Relaxed point defects in RuOsTe4 (P21212)

Each is one defect in a periodic cell, named by the atoms that it adds and removes. Nearby atoms may have rearranged, and its site needn't be the most stable one. Unless it was free, the lattice is the bulk crystal's, which may come from another functional.

One interstitial Ru atom (Os8Ru9Te32, charge +1, atomic moments summing to 0.9 μB), loosely relaxed in r2SCAN+rVV10:
49
Lattice="10.6088 0 0 5.3044 -6.4182 -8.082 5.3044 6.4182 -8.082" pbc="T T T"
Ru 16.106 -0.168 -15.163
Ru 10.627 -0.022 -15.161
Te 12.061 -0.893 -13.138
Te 17.454 -0.903 -13.124
Te 9.162 0.856 -13.133
Te 14.337 0.863 -12.953
Te 9.459 -2.357 -11.105
Te 14.754 -2.36 -11.127
Os 10.62 -0.007 -11.105
Os 15.931 -0.016 -11.134
Te 17.101 2.34 -11.137
Te 11.772 2.351 -11.071
Te 14.464 -5.565 -9.103
Ru 7.893 -3.176 -9.13
Ru 13.292 -3.219 -9.107
Te 12.099 -0.886 -9.077
Te 6.765 -0.83 -9.109
Te 14.439 0.843 -9.087
Te 9.141 0.895 -9.116
Ru 7.968 3.212 -9.104
Ru 13.306 3.195 -9.104
Te 6.762 5.526 -9.098
Te 12.153 5.508 -9.118
Ru 9.372 -4.42 -7.077
Te 11.903 -4.18 -7.087
Te 6.476 -4.095 -7.086
Te 14.746 -2.346 -7.083
Te 9.175 -1.994 -7.085
Ru 5.318 0 -7.081
Ru 10.632 0.048 -7.081
Te 6.494 2.333 -7.088
Te 11.825 2.344 -7.088
Te 14.783 4.044 -7.084
Te 9.467 4.053 -7.084
Os 13.286 -3.217 -5.053
Te 12.098 -0.88 -5.078
Te 3.834 0.847 -5.07
Os 7.964 3.21 -5.058
Os 13.301 3.197 -5.055
Os 7.892 -3.177 -5.027
Te 6.759 -0.829 -5.045
Te 9.143 0.89 -5.041
Te 9.453 -2.354 -3.054
Te 11.776 2.346 -3.075
Te 4.143 -2.356 -3.031
Os 5.323 -0.014 -3.019
Os 10.62 -0.009 -3.048
Te 6.497 2.339 -3.013
Te 3.732 0.869 -1.201

One interstitial Ru atom (Os8Ru9Te32, charge -3, atomic moments summing to 0.9 μB), relaxed in r2SCAN+rVV10:
49
Lattice="10.6088 0 0 5.3044 -6.4182 -8.082 5.3044 6.4182 -8.082" pbc="T T T"
Ru 10.412 -0.07 -15.157
Ru 13.251 0.004 -15.174
Ru 16.107 0.076 -15.159
Te 11.927 -0.98 -13.163
Te 14.595 0.995 -13.167
Te 17.4 -0.874 -13.112
Te 9.119 0.886 -13.114
Te 9.429 -2.324 -11.124
Te 14.723 -2.337 -11.133
Os 10.603 0.022 -11.09
Os 15.914 -0.013 -11.091
Te 11.796 2.344 -11.128
Te 17.089 2.332 -11.118
Te 14.421 -5.53 -9.116
Te 9.303 -5.41 -9.073
Ru 13.255 -3.183 -9.105
Ru 7.977 -3.144 -9.104
Te 6.758 -0.862 -9.079
Te 12.088 -0.855 -9.091
Te 9.148 0.869 -9.078
Te 14.431 0.865 -9.091
Ru 7.935 3.154 -9.102
Ru 13.265 3.193 -9.102
Te 6.608 5.419 -9.074
Te 12.096 5.537 -9.122
Te 6.564 -4.153 -7.08
Te 11.835 -4.024 -7.081
Te 9.434 -2.313 -7.075
Te 14.754 -2.348 -7.078
Ru 5.289 0.013 -7.077
Ru 10.617 -0.01 -7.077
Te 6.478 2.311 -7.078
Te 11.763 2.35 -7.079
Te 14.69 4.028 -7.08
Te 9.349 4.163 -7.077
Te 6.76 -0.856 -5.074
Te 12.083 -0.852 -5.055
Te 3.824 0.863 -5.06
Te 9.151 0.871 -5.074
Os 13.252 -3.185 -5.042
Os 7.972 -3.147 -5.039
Os 7.931 3.159 -5.041
Os 13.263 3.195 -5.046
Os 5.309 -0.009 -3.063
Os 10.597 0.02 -3.06
Te 4.112 -2.331 -3.005
Te 9.429 -2.326 -3.021
Te 6.479 2.334 -3.021
Te 11.8 2.338 -3.007

One interstitial Os atom (Os9Ru8Te32, charge +2), loosely relaxed in r2SCAN+rVV10:
49
Lattice="10.6088 0 0 5.3044 -6.4182 -8.082 5.3044 6.4182 -8.082" pbc="T T T"
Ru 16.106 -0.162 -15.154
Ru 10.629 -0.018 -15.162
Te 12.057 -0.896 -13.139
Te 17.46 -0.912 -13.114
Te 9.164 0.847 -13.132
Te 14.332 0.86 -12.926
Te 9.462 -2.352 -11.109
Te 14.755 -2.364 -11.112
Os 10.626 -0.004 -11.108
Os 15.932 -0.022 -11.129
Te 17.096 2.337 -11.136
Te 11.772 2.358 -11.071
Te 14.466 -5.573 -9.104
Ru 7.91 -3.168 -9.116
Ru 13.28 -3.23 -9.097
Te 12.1 -0.886 -9.074
Te 6.765 -0.817 -9.114
Te 14.442 0.843 -9.086
Te 9.143 0.901 -9.121
Ru 7.971 3.218 -9.105
Ru 13.307 3.193 -9.104
Te 6.759 5.523 -9.097
Te 12.155 5.502 -9.12
Os 9.384 -4.425 -7.081
Te 11.931 -4.213 -7.087
Te 6.449 -4.081 -7.089
Te 14.728 -2.333 -7.083
Te 9.149 -1.98 -7.086
Ru 5.32 -0.002 -7.081
Ru 10.621 0.041 -7.082
Te 6.494 2.338 -7.084
Te 11.821 2.345 -7.088
Te 9.468 4.047 -7.085
Te 14.781 4.048 -7.083
Os 13.274 -3.228 -5.062
Te 12.093 -0.884 -5.081
Te 3.834 0.839 -5.071
Os 7.971 3.219 -5.055
Os 13.304 3.19 -5.056
Os 7.907 -3.171 -5.044
Te 6.764 -0.815 -5.042
Te 9.148 0.897 -5.036
Te 9.455 -2.352 -3.054
Te 11.778 2.349 -3.075
Te 4.138 -2.355 -3.039
Os 5.325 -0.017 -3.023
Os 10.625 -0.008 -3.044
Te 6.493 2.339 -3.016
Te 3.722 0.871 -1.234

One interstitial Os atom (Os9Ru8Te32, charge +4), loosely relaxed in r2SCAN+rVV10:
49
Lattice="10.6088 0 0 5.3044 -6.4182 -8.082 5.3044 6.4182 -8.082" pbc="T T T"
Ru 16.054 -0.157 -15.166
Ru 10.626 -0.02 -15.16
Te 12.042 -0.918 -13.149
Te 17.453 -0.903 -13.12
Te 9.162 0.85 -13.135
Te 14.307 0.821 -12.911
Te 14.757 -2.365 -11.103
Te 9.459 -2.345 -11.11
Os 10.631 -0.003 -11.109
Os 15.933 -0.025 -11.128
Te 11.782 2.343 -11.086
Te 17.089 2.32 -11.139
Te 14.463 -5.57 -9.095
Ru 7.929 -3.172 -9.1
Ru 13.275 -3.226 -9.093
Te 12.109 -0.885 -9.09
Te 6.765 -0.822 -9.107
Te 14.445 0.844 -9.085
Te 9.138 0.908 -9.134
Ru 7.97 3.225 -9.121
Ru 13.307 3.194 -9.117
Te 6.745 5.513 -9.095
Te 12.16 5.499 -9.115
Te 11.924 -4.215 -7.089
Te 6.419 -4.081 -7.096
Te 14.723 -2.32 -7.078
Te 9.154 -1.943 -7.106
Ru 5.316 -0.003 -7.063
Ru 10.632 0.054 -7.085
Te 6.49 2.334 -7.089
Te 11.84 2.338 -7.095
Te 9.478 4.011 -7.081
Te 14.779 4.046 -7.091
Os 9.373 -4.402 -7.047
Os 7.962 -3.181 -5.067
Os 13.271 -3.224 -5.051
Te 12.103 -0.877 -5.066
Te 3.837 0.856 -5.059
Os 7.976 3.211 -5.061
Os 13.299 3.2 -5.063
Te 6.784 -0.821 -5.036
Te 9.156 0.903 -5.034
Te 11.781 2.352 -3.073
Te 4.149 -2.343 -3.049
Te 9.473 -2.345 -3.049
Os 5.332 -0.019 -3.016
Os 10.623 0.001 -3.045
Te 6.485 2.34 -3.016
Te 3.707 0.86 -1.221

One interstitial Os atom (Os9Ru8Te32, charge -2), loosely relaxed in r2SCAN+rVV10:
49
Lattice="10.6088 0 0 5.3044 -6.4182 -8.082 5.3044 6.4182 -8.082" pbc="T T T"
Ru 15.93 -0.082 -15.173
Ru 10.595 -0.018 -15.171
Te 12.076 -0.856 -13.135
Te 17.385 -0.909 -13.137
Te 9.185 0.81 -13.137
Te 14.508 0.918 -13.139
Te 9.442 -2.359 -11.105
Te 14.72 -2.366 -11.118
Os 15.929 -0.077 -11.091
Os 10.595 -0.015 -11.093
Te 17.242 2.192 -11.125
Te 11.774 2.319 -11.09
Te 9.146 -5.556 -9.061
Te 14.439 -5.539 -9.085
Ru 7.957 -3.236 -9.107
Ru 13.257 -3.191 -9.109
Te 6.773 -0.891 -9.085
Te 12.064 -0.873 -9.065
Te 14.447 0.85 -9.106
Te 9.137 0.888 -9.092
Ru 7.951 3.232 -9.083
Ru 13.264 3.176 -9.081
Te 12.076 5.519 -9.096
Te 6.763 5.557 -9.109
Te 11.966 -4.251 -7.073
Te 6.467 -4.103 -7.098
Te 14.748 -2.331 -7.098
Te 9.252 -2.18 -7.072
Ru 5.312 0.003 -7.088
Ru 10.589 0.07 -7.091
Te 6.47 2.339 -7.085
Te 11.799 2.349 -7.073
Te 9.418 4.058 -7.078
Te 14.753 4.059 -7.085
Os 13.399 -3.263 -5.055
Os 7.811 -3.162 -5.056
Os 10.605 -3.216 -5.1
Te 12.012 -0.926 -5.055
Te 6.723 -0.817 -5.051
Te 3.832 0.85 -5.056
Te 9.132 0.903 -5.058
Os 7.949 3.203 -5.061
Os 13.268 3.212 -5.059
Te 4.138 -2.333 -3.01
Te 9.279 -2.209 -3.043
Os 5.308 0.006 -3.011
Os 10.584 0.063 -3.011
Te 6.473 2.344 -3.028
Te 11.806 2.346 -3.037

One interstitial Os atom (Os9Ru8Te32, charge -4), loosely relaxed in r2SCAN+rVV10:
49
Lattice="10.6088 0 0 5.3044 -6.4182 -8.082 5.3044 6.4182 -8.082" pbc="T T T"
Ru 10.381 -0.081 -15.158
Os 13.181 -0.017 -15.17
Ru 16.142 0.115 -15.16
Te 11.894 -1.016 -13.167
Te 14.601 1.011 -13.183
Te 17.397 -0.88 -13.12
Te 9.123 0.887 -13.114
Te 9.431 -2.305 -11.113
Te 14.715 -2.345 -11.139
Os 10.625 0.04 -11.095
Os 15.903 -0.028 -11.101
Te 17.086 2.316 -11.117
Te 11.809 2.359 -11.131
Te 14.428 -5.526 -9.12
Te 9.303 -5.397 -9.057
Ru 13.247 -3.182 -9.108
Ru 7.983 -3.128 -9.103
Te 6.749 -0.864 -9.086
Te 12.094 -0.858 -9.097
Te 9.167 0.873 -9.084
Te 14.437 0.865 -9.099
Ru 7.925 3.141 -9.101
Ru 13.283 3.195 -9.11
Te 6.575 5.383 -9.069
Te 12.094 5.536 -9.117
Te 6.587 -4.147 -7.077
Te 11.84 -4.013 -7.079
Te 14.748 -2.351 -7.078
Te 9.436 -2.299 -7.076
Ru 5.273 0 -7.079
Ru 10.645 -0.019 -7.08
Te 6.47 2.303 -7.076
Te 11.795 2.332 -7.079
Te 14.673 4.034 -7.081
Te 9.327 4.187 -7.077
Te 6.747 -0.858 -5.068
Te 12.09 -0.856 -5.057
Te 3.829 0.86 -5.056
Te 9.168 0.87 -5.071
Os 13.249 -3.184 -5.036
Os 7.982 -3.129 -5.038
Os 7.924 3.144 -5.04
Os 13.284 3.197 -5.035
Os 5.298 -0.021 -3.053
Os 10.622 0.034 -3.059
Te 4.108 -2.339 -2.995
Te 9.436 -2.31 -3.025
Te 6.474 2.322 -3.021
Te 11.81 2.352 -3.003

One interstitial Os atom (Os9Ru8Te32, charge +3, atomic moments summing to 0.9 μB), relaxed in r2SCAN+rVV10:
49
Lattice="10.6088 0 0 5.3044 -6.4182 -8.082 5.3044 6.4182 -8.082" pbc="T T T"
Ru 16.065 -0.148 -15.172
Ru 10.622 -0.018 -15.162
Te 12.048 -0.908 -13.148
Te 17.453 -0.904 -13.118
Te 9.158 0.848 -13.135
Te 14.312 0.841 -12.893
Te 9.469 -2.351 -11.113
Te 14.76 -2.366 -11.11
Os 10.627 -0.004 -11.118
Os 15.938 -0.022 -11.123
Te 17.094 2.342 -11.146
Te 11.77 2.354 -11.08
Te 14.465 -5.571 -9.105
Ru 7.943 -3.182 -9.104
Ru 13.283 -3.223 -9.095
Te 12.102 -0.876 -9.082
Te 6.773 -0.828 -9.111
Te 14.444 0.847 -9.088
Te 9.143 0.897 -9.132
Ru 7.968 3.215 -9.112
Ru 13.297 3.198 -9.106
Te 6.753 5.513 -9.09
Te 12.156 5.511 -9.127
Te 11.935 -4.195 -7.095
Te 6.43 -4.083 -7.097
Te 14.73 -2.321 -7.083
Te 9.152 -1.958 -7.093
Ru 5.324 0.002 -7.081
Ru 10.624 0.052 -7.082
Te 6.485 2.348 -7.085
Te 11.828 2.347 -7.085
Te 9.469 4.01 -7.088
Te 14.773 4.05 -7.082
Os 9.378 -4.427 -7.044
Os 7.944 -3.18 -5.058
Os 13.276 -3.223 -5.071
Te 12.101 -0.871 -5.077
Te 3.84 0.846 -5.07
Os 7.971 3.213 -5.05
Os 13.295 3.195 -5.053
Te 6.768 -0.822 -5.046
Te 9.149 0.891 -5.028
Te 11.781 2.346 -3.067
Te 4.138 -2.357 -3.048
Te 9.463 -2.348 -3.041
Os 5.329 -0.02 -3.023
Os 10.629 -0.008 -3.039
Te 6.494 2.337 -3.012
Te 3.721 0.849 -1.224

One interstitial Os atom (Os9Ru8Te32, charge +1, atomic moments summing to 0.9 μB), loosely relaxed in r2SCAN+rVV10:
49
Lattice="10.6088 0 0 5.3044 -6.4182 -8.082 5.3044 6.4182 -8.082" pbc="T T T"
Ru 16.121 -0.172 -15.161
Ru 10.626 -0.025 -15.16
Te 12.055 -0.896 -13.136
Te 17.461 -0.904 -13.12
Te 9.165 0.855 -13.13
Te 14.326 0.866 -12.935
Te 9.458 -2.355 -11.105
Te 14.751 -2.36 -11.127
Os 10.623 -0.007 -11.102
Os 15.933 -0.018 -11.132
Te 17.103 2.338 -11.138
Te 11.77 2.353 -11.068
Te 14.466 -5.567 -9.104
Ru 7.887 -3.169 -9.133
Ru 13.29 -3.223 -9.111
Te 12.103 -0.888 -9.074
Te 6.764 -0.823 -9.109
Te 14.442 0.846 -9.086
Te 9.145 0.899 -9.115
Ru 7.967 3.212 -9.103
Ru 13.308 3.196 -9.104
Te 6.752 5.52 -9.101
Te 12.156 5.507 -9.122
Os 9.371 -4.435 -7.078
Te 11.917 -4.185 -7.086
Te 6.485 -4.103 -7.086
Te 14.744 -2.346 -7.087
Te 9.166 -1.983 -7.086
Ru 5.318 -0.001 -7.08
Ru 10.637 0.049 -7.081
Te 6.493 2.333 -7.087
Te 11.824 2.346 -7.089
Te 14.781 4.044 -7.082
Te 9.466 4.059 -7.085
Te 12.097 -0.885 -5.079
Te 3.833 0.847 -5.071
Os 7.963 3.212 -5.06
Os 13.302 3.196 -5.055
Os 7.888 -3.17 -5.024
Os 13.29 -3.218 -5.05
Te 6.757 -0.824 -5.043
Te 9.144 0.893 -5.044
Te 9.455 -2.355 -3.054
Os 10.618 -0.008 -3.051
Te 11.772 2.348 -3.077
Te 4.142 -2.356 -3.028
Os 5.321 -0.014 -3.02
Te 6.494 2.339 -3.017
Te 3.716 0.873 -1.217

One interstitial Os atom (Os9Ru8Te32, charge -1, atomic moments summing to 0.8 μB), loosely relaxed in r2SCAN+rVV10:
49
Lattice="10.6088 0 0 5.3044 -6.4182 -8.082 5.3044 6.4182 -8.082" pbc="T T T"
Ru 15.93 -0.065 -15.168
Ru 10.605 -0.022 -15.169
Te 12.082 -0.873 -13.137
Te 17.389 -0.897 -13.136
Te 9.189 0.8 -13.134
Te 14.484 0.913 -13.138
Te 9.434 -2.36 -11.111
Te 14.723 -2.357 -11.123
Os 15.923 -0.059 -11.097
Os 10.607 -0.024 -11.092
Te 17.22 2.21 -11.116
Te 11.772 2.319 -11.091
Te 9.137 -5.554 -9.06
Te 14.445 -5.549 -9.085
Ru 7.949 -3.232 -9.108
Ru 13.271 -3.197 -9.107
Te 6.77 -0.882 -9.087
Te 12.077 -0.877 -9.062
Te 9.136 0.873 -9.096
Te 14.437 0.852 -9.107
Ru 7.961 3.223 -9.088
Ru 13.261 3.184 -9.084
Te 12.08 5.531 -9.098
Te 6.778 5.551 -9.105
Te 11.958 -4.238 -7.086
Te 6.463 -4.098 -7.091
Te 14.753 -2.328 -7.088
Te 9.258 -2.192 -7.084
Ru 5.309 0.013 -7.088
Ru 10.592 0.053 -7.085
Te 11.786 2.348 -7.078
Te 6.464 2.353 -7.089
Te 9.423 4.063 -7.073
Te 14.745 4.062 -7.08
Os 13.396 -3.281 -5.05
Os 7.818 -3.15 -5.05
Os 10.607 -3.217 -5.126
Te 12.035 -0.927 -5.054
Te 3.828 0.859 -5.056
Te 9.13 0.882 -5.054
Os 7.951 3.192 -5.059
Os 13.255 3.208 -5.058
Te 6.718 -0.815 -5.05
Te 4.144 -2.332 -3.015
Te 9.3 -2.223 -3.034
Os 5.302 0.016 -3.009
Os 10.596 0.046 -3.014
Te 11.79 2.348 -3.036
Te 6.469 2.355 -3.022

One interstitial Os atom (Os9Ru8Te32, charge -3, atomic moments summing to 0.9 μB), loosely relaxed in r2SCAN+rVV10:
49
Lattice="10.6088 0 0 5.3044 -6.4182 -8.082 5.3044 6.4182 -8.082" pbc="T T T"
Ru 10.403 -0.077 -15.157
Os 13.244 -0.001 -15.174
Ru 16.113 0.088 -15.158
Te 11.909 -1.004 -13.169
Te 14.604 1.014 -13.174
Te 17.4 -0.874 -13.113
Te 9.119 0.89 -13.114
Te 9.431 -2.327 -11.126
Te 14.725 -2.339 -11.137
Os 10.606 0.022 -11.094
Os 15.909 -0.014 -11.096
Te 11.798 2.341 -11.132
Te 17.088 2.331 -11.124
Te 14.42 -5.527 -9.116
Te 9.312 -5.392 -9.066
Ru 13.254 -3.179 -9.107
Ru 7.977 -3.132 -9.104
Te 6.755 -0.858 -9.082
Te 12.089 -0.853 -9.093
Te 9.154 0.868 -9.079
Te 14.43 0.863 -9.093
Ru 7.935 3.144 -9.105
Ru 13.267 3.191 -9.105
Te 6.589 5.395 -9.068
Te 12.097 5.537 -9.119
Te 6.57 -4.147 -7.079
Te 11.839 -4.018 -7.082
Te 9.436 -2.308 -7.073
Te 14.754 -2.343 -7.08
Ru 5.286 0.014 -7.078
Ru 10.623 -0.012 -7.077
Te 6.477 2.309 -7.077
Te 11.769 2.345 -7.082
Te 14.684 4.024 -7.08
Te 9.342 4.159 -7.077
Te 6.755 -0.852 -5.071
Te 12.086 -0.848 -5.053
Te 3.826 0.863 -5.056
Te 9.155 0.867 -5.071
Os 13.253 -3.18 -5.043
Os 7.972 -3.137 -5.037
Os 7.932 3.148 -5.037
Os 13.262 3.193 -5.045
Os 5.303 -0.015 -3.057
Os 10.603 0.023 -3.056
Te 4.114 -2.337 -3.003
Te 9.431 -2.323 -3.02
Te 6.48 2.327 -3.018
Te 11.801 2.34 -3.002

One interstitial Te atom (Os8Ru8Te33, charge +2), relaxed in r2SCAN+rVV10:
49
Lattice="10.6088 0 0 5.3044 -6.4182 -8.082 5.3044 6.4182 -8.082" pbc="T T T"
Ru 10.522 -0.044 -15.156
Te 13.247 0.002 -15.183
Ru 15.998 0.051 -15.157
Te 17.41 -0.875 -13.115
Te 9.106 0.883 -13.117
Te 11.915 -1.036 -12.963
Te 14.606 1.041 -12.971
Te 14.756 -2.35 -11.104
Te 9.41 -2.337 -11.104
Os 10.569 0.014 -11.07
Os 15.946 -0.005 -11.07
Te 17.11 2.342 -11.102
Te 11.765 2.356 -11.103
Te 9.323 -5.354 -9.262
Te 6.59 5.362 -9.272
Te 14.408 -5.534 -9.107
Ru 7.96 -3.161 -9.113
Ru 13.253 -3.196 -9.102
Te 12.087 -0.852 -9.085
Te 6.787 -0.847 -9.058
Te 9.126 0.862 -9.058
Te 14.429 0.861 -9.086
Ru 7.951 3.174 -9.114
Ru 13.267 3.207 -9.102
Te 12.112 5.545 -9.108
Te 6.378 -3.968 -7.082
Te 11.795 -4.024 -7.081
Te 9.437 -2.322 -7.077
Te 14.684 -2.293 -7.078
Ru 5.291 0.018 -7.077
Ru 10.616 -0.009 -7.077
Te 6.476 2.327 -7.079
Te 11.832 2.303 -7.079
Te 9.531 3.98 -7.079
Te 14.728 4.029 -7.08
Te 6.779 -0.848 -5.09
Te 12.082 -0.848 -5.06
Te 3.827 0.859 -5.059
Te 9.125 0.854 -5.091
Os 7.955 -3.17 -5.039
Os 13.246 -3.196 -5.047
Os 7.952 3.176 -5.037
Os 13.27 3.206 -5.048
Os 5.34 -0.012 -3.072
Os 10.566 0.021 -3.074
Te 4.146 -2.354 -3.044
Te 9.403 -2.331 -3.041
Te 6.507 2.337 -3.038
Te 11.766 2.361 -3.042

One interstitial Te atom (Os8Ru8Te33, charge +4), loosely relaxed in r2SCAN+rVV10:
49
Lattice="10.6088 0 0 5.3044 -6.4182 -8.082 5.3044 6.4182 -8.082" pbc="T T T"
Ru 10.582 -0.013 -15.159
Ru 15.911 -0.043 -15.185
Te 12.003 -0.921 -13.136
Te 17.364 -0.889 -13.136
Te 14.302 0.699 -13.139
Te 9.143 0.844 -13.139
Te 9.434 -2.366 -11.113
Te 14.744 -2.373 -11.129
Os 10.578 -0.013 -11.108
Os 15.904 -0.041 -11.09
Te 11.756 2.324 -11.102
Te 17.247 2.144 -10.905
Te 9.106 -5.563 -9.111
Te 14.442 -5.55 -9.093
Ru 7.927 -3.226 -9.12
Ru 13.291 -3.188 -9.132
Te 6.78 -0.874 -9.086
Te 12.107 -0.847 -9.114
Te 9.133 0.868 -9.088
Te 14.411 0.851 -9.069
Ru 7.984 3.233 -9.053
Ru 13.231 3.191 -9.065
Te 12.087 5.546 -9.101
Te 6.802 5.574 -9.071
Te 11.953 -4.294 -7.294
Te 9.286 -2.145 -7.25
Te 6.446 -4.093 -7.087
Te 14.772 -2.336 -7.091
Ru 5.318 0.003 -7.075
Ru 10.608 0.036 -7.094
Te 6.466 2.35 -7.073
Te 11.778 2.353 -7.064
Te 9.448 4.05 -7.057
Te 14.742 4.059 -7.076
Te 10.624 -3.299 -5.074
Os 7.9 -3.191 -5.056
Os 13.324 -3.228 -5.055
Te 6.771 -0.837 -5.052
Te 12.167 -0.736 -5.058
Te 3.887 0.912 -5.058
Te 9.145 0.886 -5.056
Os 7.956 3.206 -5.057
Os 13.255 3.208 -5.055
Te 4.157 -2.34 -3.014
Os 5.312 0.005 -3.029
Os 10.609 0.032 -3.015
Te 6.476 2.352 -3.033
Te 11.783 2.354 -3.04
Te 9.295 -2.169 -2.864

One interstitial Te atom (Os8Ru8Te33, charge -2), loosely relaxed in r2SCAN+rVV10:
49
Lattice="10.6088 0 0 5.3044 -6.4182 -8.082 5.3044 6.4182 -8.082" pbc="T T T"
Ru 15.914 -0.081 -15.15
Ru 10.597 -0.029 -15.181
Te 12.033 -0.9 -13.131
Te 17.398 -0.884 -13.132
Te 9.202 0.823 -13.13
Te 14.354 0.787 -13.139
Te 14.738 -2.353 -11.156
Te 9.431 -2.369 -11.106
Os 15.911 -0.053 -11.116
Os 10.59 -0.032 -11.079
Te 11.754 2.304 -11.061
Te 17.334 2.166 -11.012
Ru 7.89 -3.247 -9.167
Ru 13.331 -3.187 -9.163
Te 14.461 -5.546 -9.104
Te 6.751 -0.883 -9.112
Te 12.072 -0.881 -9.052
Te 9.148 0.878 -9.079
Te 14.433 0.855 -9.116
Te 6.783 5.549 -9.117
Te 12.068 5.531 -9.078
Te 9.145 -5.551 -9.05
Ru 8.016 3.231 -9.027
Ru 13.205 3.174 -9.019
Te 12.092 -4.314 -7.199
Te 9.083 -2.074 -7.209
Te 6.442 -4.113 -7.119
Te 14.778 -2.326 -7.113
Ru 5.315 0.012 -7.1
Ru 10.613 0.071 -7.069
Te 6.483 2.339 -7.089
Te 14.745 4.055 -7.081
Te 11.785 2.34 -7.039
Te 9.437 4.06 -7.04
Te 10.573 -3.204 -5.153
Os 13.454 -3.229 -5.05
Te 12.164 -0.81 -5.051
Te 3.872 0.885 -5.053
Te 9.129 0.881 -5.051
Os 7.938 3.187 -5.058
Os 13.277 3.219 -5.057
Os 7.768 -3.208 -5.048
Te 6.711 -0.831 -5.045
Te 11.787 2.338 -3.073
Te 4.166 -2.33 -2.988
Os 5.316 0.017 -2.998
Os 10.608 0.049 -3.029
Te 6.49 2.345 -3.02
Te 9.164 -2.153 -2.915

One interstitial Te atom (Os8Ru8Te33, charge -4), loosely relaxed in r2SCAN+rVV10:
49
Lattice="10.6088 0 0 5.3044 -6.4182 -8.082 5.3044 6.4182 -8.082" pbc="T T T"
Ru 10.605 -0.182 -15.204
Ru 15.912 -0.036 -15.142
Te 12.115 -0.86 -13.161
Te 9.118 0.832 -13.163
Te 17.384 -0.891 -13.113
Te 14.485 0.868 -13.107
Te 9.477 -2.349 -11.167
Te 14.708 -2.367 -11.071
Os 10.643 -0.035 -11.113
Os 15.904 -0.04 -11.07
Te 17.132 2.269 -11.023
Te 11.97 2.22 -10.907
Te 14.889 4.053 -10.925
Ru 8.118 -3.248 -9.174
Te 9.186 -5.59 -9.092
Ru 13.108 -3.254 -9.128
Te 6.798 -0.917 -9.07
Te 12.029 -0.92 -9.065
Te 9.166 0.812 -9.082
Te 6.834 5.466 -9.076
Te 12.057 5.481 -9.083
Te 14.482 0.842 -9.044
Ru 8.013 3.141 -9.039
Ru 13.341 3.174 -8.951
Te 6.143 -4.253 -8.021
Te 11.717 -4.113 -7.068
Te 14.332 -2.109 -7.116
Ru 5.351 0.018 -7.062
Ru 10.589 -0.049 -7.054
Te 6.536 2.294 -7.053
Te 9.367 -2.394 -7.02
Te 11.798 2.269 -7.041
Te 9.478 4.04 -7.049
Te 14.773 3.995 -7.004
Te 5.848 -3.466 -5.535
Te 3.843 0.829 -5.053
Os 7.984 3.213 -5.052
Os 13.275 3.159 -5.057
Os 13.079 -3.255 -5.017
Te 12.018 -0.895 -5.01
Te 6.865 -0.828 -4.988
Te 9.195 0.871 -4.992
Os 8.222 -3.167 -4.814
Te 6.475 2.307 -3.076
Te 11.832 2.325 -3.071
Te 4.088 -2.371 -3.031
Os 5.288 -0.029 -3.029
Os 10.672 -0.002 -2.967
Te 9.036 0.787 -1.007

One interstitial Te atom (Os8Ru8Te33, charge +1, atomic moments summing to 0.8 μB), loosely relaxed in r2SCAN+rVV10:
49
Lattice="10.6088 0 0 5.3044 -6.4182 -8.082 5.3044 6.4182 -8.082" pbc="T T T"
Te 13.259 0.004 -15.461
Ru 10.495 -0.041 -15.121
Ru 16.023 0.047 -15.124
Te 17.411 -0.872 -13.093
Te 9.112 0.891 -13.093
Te 11.997 -0.942 -12.998
Te 14.523 0.951 -13.001
Te 14.762 -2.354 -11.099
Te 9.42 -2.322 -11.117
Os 10.58 0.007 -11.066
Os 15.935 -0.002 -11.067
Te 17.099 2.325 -11.114
Te 11.763 2.353 -11.096
Te 9.482 -5.237 -9.258
Te 6.423 5.249 -9.259
Te 14.397 -5.535 -9.095
Ru 13.256 -3.194 -9.091
Ru 7.963 -3.119 -9.106
Te 12.093 -0.854 -9.081
Te 6.778 -0.834 -9.052
Te 9.135 0.852 -9.053
Te 14.428 0.864 -9.081
Ru 7.949 3.135 -9.11
Ru 13.269 3.205 -9.091
Te 12.116 5.541 -9.103
Te 6.387 -3.985 -7.081
Te 11.807 -4.028 -7.057
Te 9.439 -2.325 -7.057
Te 14.694 -2.293 -7.066
Ru 5.286 0.025 -7.071
Ru 10.623 -0.016 -7.074
Te 6.473 2.332 -7.065
Te 11.825 2.302 -7.071
Te 9.521 3.991 -7.078
Te 14.715 4.033 -7.051
Te 6.781 -0.86 -5.095
Te 9.123 0.865 -5.099
Os 7.945 -3.195 -5.045
Os 13.245 -3.187 -5.032
Te 12.077 -0.845 -5.047
Te 3.826 0.858 -5.05
Os 7.96 3.201 -5.044
Os 13.264 3.199 -5.031
Te 9.383 -2.342 -3.057
Os 5.36 -0.018 -3.089
Os 10.539 0.027 -3.087
Te 6.527 2.347 -3.051
Te 4.136 -2.345 -3.017
Te 11.781 2.343 -3.009
